Relaxed crystal structures

HfAl3Si (P4/nmm), relaxed in r2SCAN:
{"group": "P4/nmm", "origin": 2, "cell": {"a": 3.895, "c": 11.159}, "sites": [["Hf", "2c", 0.25, 0.25, 0.1832], ["Al", "2c", 0.25, 0.25, 0.7898], ["Al", "4f", 0.75, 0.25, 0.3824], ["Si", "2a", 0.75, 0.25, 0]]}

HfAl3Si (Cmcm), relaxed in r2SCAN:
{"group": "Cmcm", "cell": {"a": 3.864, "b": 22.736, "c": 3.783}, "sites": [["Hf", "4c", 0, 0.0582, 0.25], ["Si", "4c", 0, 0.4609, 0.25], ["Al", "4c", 0, 0.6551, 0.25], ["Al", "4c", 0, 0.8444, 0.25], ["Al", "4c", 0, 0.2544, 0.25]]}

HfAl3Si (Cm), relaxed in r2SCAN:
{"group": "Cm", "cell": {"a": 9.353, "b": 3.732, "c": 6.307, "beta": 130.98}, "sites": [["Hf", "2a", 0, 0, 0], ["Si", "2a", 0.3606, 0, 0.1447], ["Al", "2a", 0.6108, 0, 0.7902], ["Al", "2a", 0.2077, 0, 0.5842], ["Al", "2a", 0.8151, 0, 0.393]]}

HfAl3Si (Cmcm), relaxed in r2SCAN:
{"group": "Cmcm", "cell": {"a": 3.886, "b": 184.865, "c": 3.909}, "sites": [["Si", "4c", 0, 0.0036, 0.25], ["Si", "4c", 0.5, 0.0109, 0.25], ["Si", "4c", 0.5, 0.0182, 0.75], ["Si", "4c", 0, 0.0255, 0.75], ["Si", "4c", 0, 0.0328, 0.25], ["Si", "4c", 0.5, 0.0401, 0.25], ["Si", "4c", 0.5, 0.048, 0.75], ["Si", "4c", 0, 0.0575, 0.75], ["Al", "4c", 0.5, 0.0586, 0.25], ["Hf", "4c", 0.5, 0.0698, 0.75], ["Al", "4c", 0, 0.0709, 0.25], ["Al", "4c", 0, 0.0821, 0.75], ["Al", "4c", 0.5, 0.0821, 0.25], ["Hf", "4c", 0, 0.0939, 0.25], ["Al", "4c", 0.5, 0.0943, 0.75], ["Al", "4c", 0, 0.106, 0.75], ["Al", "4c", 0.5, 0.106, 0.25], ["Hf", "4c", 0.5, 0.1179, 0.75], ["Al", "4c", 0, 0.1181, 0.25], ["Al", "4c", 0, 0.13, 0.75], ["Al", "4c", 0.5, 0.1299, 0.25], ["Hf", "4c", 0, 0.1419, 0.25], ["Al", "4c", 0.5, 0.142, 0.75], ["Al", "4c", 0, 0.1539, 0.75], ["Al", "4c", 0.5, 0.154, 0.25], ["Hf", "4c", 0.5, 0.166, 0.75], ["Al", "4c", 0, 0.166, 0.25], ["Al", "4c", 0, 0.178, 0.75], ["Al", "4c", 0.5, 0.1779, 0.25], ["Hf", "4c", 0, 0.19, 0.25], ["Al", "4c", 0.5, 0.19, 0.75], ["Al", "4c", 0, 0.202, 0.75], ["Al", "4c", 0.5, 0.202, 0.25], ["Hf", "4c", 0.5, 0.214, 0.75], ["Al", "4c", 0, 0.214, 0.25], ["Al", "4c", 0, 0.226, 0.75], ["Al", "4c", 0.5, 0.226, 0.25], ["Hf", "4c", 0, 0.238, 0.25], ["Al", "4c", 0.5, 0.238, 0.75], ["Al", "4c", 0, 0.25, 0.75]]}

HfAl3Si (Pmma), relaxed in r2SCAN:
{"group": "Pmma", "cell": {"a": 3.838, "b": 3.833, "c": 88.372}, "sites": [["Hf", "2e", 0.25, 0, 0.0157], ["Hf", "2f", 0.75, 0.5, 0.039], ["Hf", "2f", 0.25, 0.5, 0.0703], ["Hf", "2e", 0.75, 0, 0.0937], ["Hf", "2e", 0.25, 0, 0.125], ["Hf", "2f", 0.75, 0.5, 0.1484], ["Hf", "2f", 0.25, 0.5, 0.1795], ["Hf", "2e", 0.75, 0, 0.2034], ["Si", "2f", 0.75, 0.5, 0.0087], ["Si", "2e", 0.25, 0, 0.046], ["Si", "2e", 0.75, 0, 0.0634], ["Si", "2f", 0.25, 0.5, 0.1007], ["Si", "2f", 0.75, 0.5, 0.1181], ["Si", "2e", 0.25, 0, 0.1553], ["Si", "2e", 0.75, 0, 0.1729], ["Si", "2f", 0.25, 0.5, 0.2095], ["Al", "2e", 0.25, 0, 0.2302], ["Al", "2f", 0.75, 0.5, 0.2302], ["Al", "2e", 0.75, 0, 0.2539], ["Al", "2f", 0.25, 0.5, 0.2534], ["Al", "2e", 0.25, 0, 0.2772], ["Al", "2f", 0.75, 0.5, 0.2772], ["Al", "2e", 0.75, 0, 0.3006], ["Al", "2f", 0.25, 0.5, 0.3004], ["Al", "2e", 0.25, 0, 0.324], ["Al", "2f", 0.75, 0.5, 0.324], ["Al", "2e", 0.75, 0, 0.3474], ["Al", "2f", 0.25, 0.5, 0.3474], ["Al", "2e", 0.25, 0, 0.3709], ["Al", "2f", 0.75, 0.5, 0.3709], ["Al", "2e", 0.75, 0, 0.3944], ["Al", "2f", 0.25, 0.5, 0.3943], ["Al", "2e", 0.25, 0, 0.4178], ["Al", "2f", 0.75, 0.5, 0.4178], ["Al", "2e", 0.75, 0, 0.4413], ["Al", "2f", 0.25, 0.5, 0.4413], ["Al", "2e", 0.25, 0, 0.4648], ["Al", "2f", 0.75, 0.5, 0.4648], ["Al", "2e", 0.75, 0, 0.4883], ["Al", "2f", 0.25, 0.5, 0.4883]]}

HfAl3Si (Cmcm), relaxed in r2SCAN:
{"group": "Cmcm", "cell": {"a": 3.925, "b": 179.281, "c": 3.955}, "sites": [["Si", "4c", 0, 0.0037, 0.25], ["Si", "4c", 0.5, 0.0112, 0.25], ["Si", "4c", 0.5, 0.0186, 0.75], ["Si", "4c", 0, 0.026, 0.75], ["Si", "4c", 0, 0.0334, 0.25], ["Si", "4c", 0.5, 0.0407, 0.25], ["Si", "4c", 0.5, 0.0477, 0.75], ["Si", "4c", 0, 0.0568, 0.75], ["Hf", "4c", 0.5, 0.0581, 0.25], ["Al", "4c", 0, 0.0706, 0.25], ["Al", "4c", 0.5, 0.0705, 0.75], ["Hf", "4c", 0, 0.0828, 0.75], ["Al", "4c", 0.5, 0.0824, 0.25], ["Al", "4c", 0, 0.0943, 0.25], ["Al", "4c", 0.5, 0.0943, 0.75], ["Hf", "4c", 0, 0.1057, 0.75], ["Al", "4c", 0.5, 0.1062, 0.25], ["Al", "4c", 0, 0.1182, 0.25], ["Al", "4c", 0.5, 0.1182, 0.75], ["Hf", "4c", 0.5, 0.1306, 0.25], ["Al", "4c", 0, 0.1302, 0.75], ["Al", "4c", 0, 0.1421, 0.25], ["Al", "4c", 0.5, 0.1421, 0.75], ["Hf", "4c", 0.5, 0.1535, 0.25], ["Al", "4c", 0, 0.154, 0.75], ["Al", "4c", 0, 0.166, 0.25], ["Al", "4c", 0.5, 0.166, 0.75], ["Hf", "4c", 0, 0.1784, 0.75], ["Al", "4c", 0.5, 0.178, 0.25], ["Al", "4c", 0, 0.1899, 0.25], ["Al", "4c", 0.5, 0.1899, 0.75], ["Hf", "4c", 0, 0.2013, 0.75], ["Al", "4c", 0.5, 0.2019, 0.25], ["Al", "4c", 0, 0.2138, 0.25], ["Al", "4c", 0.5, 0.2138, 0.75], ["Hf", "4c", 0.5, 0.2261, 0.25], ["Al", "4c", 0, 0.2263, 0.75], ["Al", "4c", 0, 0.2381, 0.25], ["Al", "4c", 0.5, 0.2381, 0.75], ["Al", "4c", 0, 0.2497, 0.75]]}

HfAl3Si (Cmcm), relaxed in r2SCAN:
{"group": "Cmcm", "cell": {"a": 3.905, "b": 21.14, "c": 3.943}, "sites": [["Al", "4c", 0, 0.0501, 0.25], ["Al", "4c", 0.5, 0.0476, 0.75], ["Hf", "4c", 0, 0.1542, 0.75], ["Al", "4c", 0.5, 0.1438, 0.25], ["Si", "4c", 0, 0.2498, 0.25]]}

HfAl4 (P4/nmm), no spin, relaxed in r2SCAN:
{"group": "P4/nmm", "origin": 2, "cell": {"a": 3.938, "c": 11.337}, "sites": [["Hf", "2c", 0.25, 0.25, 0.1953], ["Al", "2c", 0.25, 0.25, 0.8022], ["Al", "4f", 0.75, 0.25, 0.3828], ["Al", "2a", 0.75, 0.25, 0]]}

HfAl4 (Cmcm), no spin, relaxed in r2SCAN:
{"group": "Cmcm", "cell": {"a": 3.97, "b": 21.091, "c": 3.992}, "sites": [["Al", "4c", 0, 0.0491, 0.25], ["Al", "4c", 0.5, 0.0467, 0.75], ["Hf", "4c", 0, 0.1456, 0.75], ["Al", "4c", 0.5, 0.1507, 0.25], ["Al", "4c", 0, 0.2501, 0.25]]}

HfAl3Si (Pmmn), relaxed in r2SCAN:
{"group": "Pmmn", "origin": 2, "cell": {"a": 3.907, "b": 3.91, "c": 10.991}, "sites": [["Hf", "2a", 0.25, 0.25, 0.2028], ["Al", "2a", 0.25, 0.25, 0.8039], ["Si", "2b", 0.25, 0.75, 0.3776], ["Al", "2b", 0.25, 0.75, 0.6033], ["Al", "2b", 0.25, 0.75, -0.0001]]}

HfAl3Si (P-4m2), no spin, relaxed in r2SCAN:
{"group": "P-4m2", "cell": {"a": 3.917, "c": 10.986}, "sites": [["Al", "1a", 0, 0, 0], ["Al", "1b", 0.5, 0.5, 0], ["Hf", "2g", 0, 0.5, 0.2034], ["Al", "2g", 0, 0.5, 0.8053], ["Si", "2e", 0, 0, 0.3865], ["Al", "2f", 0.5, 0.5, 0.3863]]}

HfAl3Si (I-4m2), relaxed in r2SCAN:
{"group": "I-4m2", "cell": {"a": 3.936, "c": 21.757}, "sites": [["Al", "2a", 0, 0, 0], ["Al", "2b", 0, 0, 0.5], ["Hf", "4f", 0, 0.5, 0.1019], ["Al", "4f", 0, 0.5, 0.9011], ["Si", "4e", 0, 0, 0.1888], ["Al", "4e", 0, 0, 0.3017]]}

HfAl3Si (Immm), relaxed in r2SCAN:
{"group": "Immm", "cell": {"a": 3.946, "b": 3.955, "c": 21.532}, "sites": [["Al", "2a", 0, 0, 0], ["Al", "2c", 0.5, 0.5, 0], ["Hf", "4j", 0.5, 0, 0.098], ["Al", "4j", 0, 0.5, 0.0975], ["Si", "4i", 0, 0, 0.1878], ["Al", "4i", 0, 0, 0.3028]]}

HfAl3Si (Pmmm), relaxed in r2SCAN:
{"group": "Pmmm", "cell": {"a": 3.914, "b": 3.901, "c": 22.023}, "sites": [["Hf", "1a", 0, 0, 0], ["Al", "1f", 0.5, 0.5, 0], ["Si", "2s", 0.5, 0, 0.0891], ["Al", "2r", 0, 0.5, 0.0988], ["Al", "2s", 0.5, 0, 0.2017], ["Si", "2r", 0, 0.5, 0.2112], ["Hf", "2t", 0.5, 0.5, 0.2978], ["Al", "2q", 0, 0, 0.3045], ["Al", "2s", 0.5, 0, 0.4006], ["Al", "2r", 0, 0.5, 0.4003], ["Hf", "1c", 0, 0, 0.5], ["Al", "1h", 0.5, 0.5, 0.5]]}

HfAl3Si (P42/nmc), relaxed in r2SCAN:
{"group": "P4_2/nmc", "origin": 1, "cell": {"a": 3.91, "c": 21.965}, "sites": [["Al", "2a", 0, 0, 0], ["Al", "2b", 0, 0, 0.5], ["Hf", "4d", 0, 0.5, 0.1014], ["Al", "4d", 0, 0.5, 0.902], ["Si", "4c", 0, 0, 0.1888], ["Al", "4c", 0, 0, 0.3017]]}

HfAl3Si (Cmcm), no spin, relaxed in r2SCAN:
{"group": "Cmcm", "cell": {"a": 3.804, "b": 21.687, "c": 3.966}, "sites": [["Si", "4c", 0, 0.0581, 0.25], ["Al", "4c", 0.5, 0.0441, 0.75], ["Hf", "4c", 0, 0.1463, 0.75], ["Al", "4c", 0.5, 0.1526, 0.25], ["Al", "4c", 0, 0.2501, 0.25]]}

HfAl3Si (Pbcm), relaxed in r2SCAN:
{"group": "Pbcm", "cell": {"a": 10.957, "b": 5.534, "c": 5.567}, "sites": [["Hf", "4d", 0.2032, 0.0034, 0.25], ["Al", "4c", 0, 0.25, 0], ["Al", "4c", 0.605, 0.25, 0], ["Al", "4d", 0.1976, 0.5042, 0.25], ["Si", "4c", 0.3779, 0.25, 0]]}
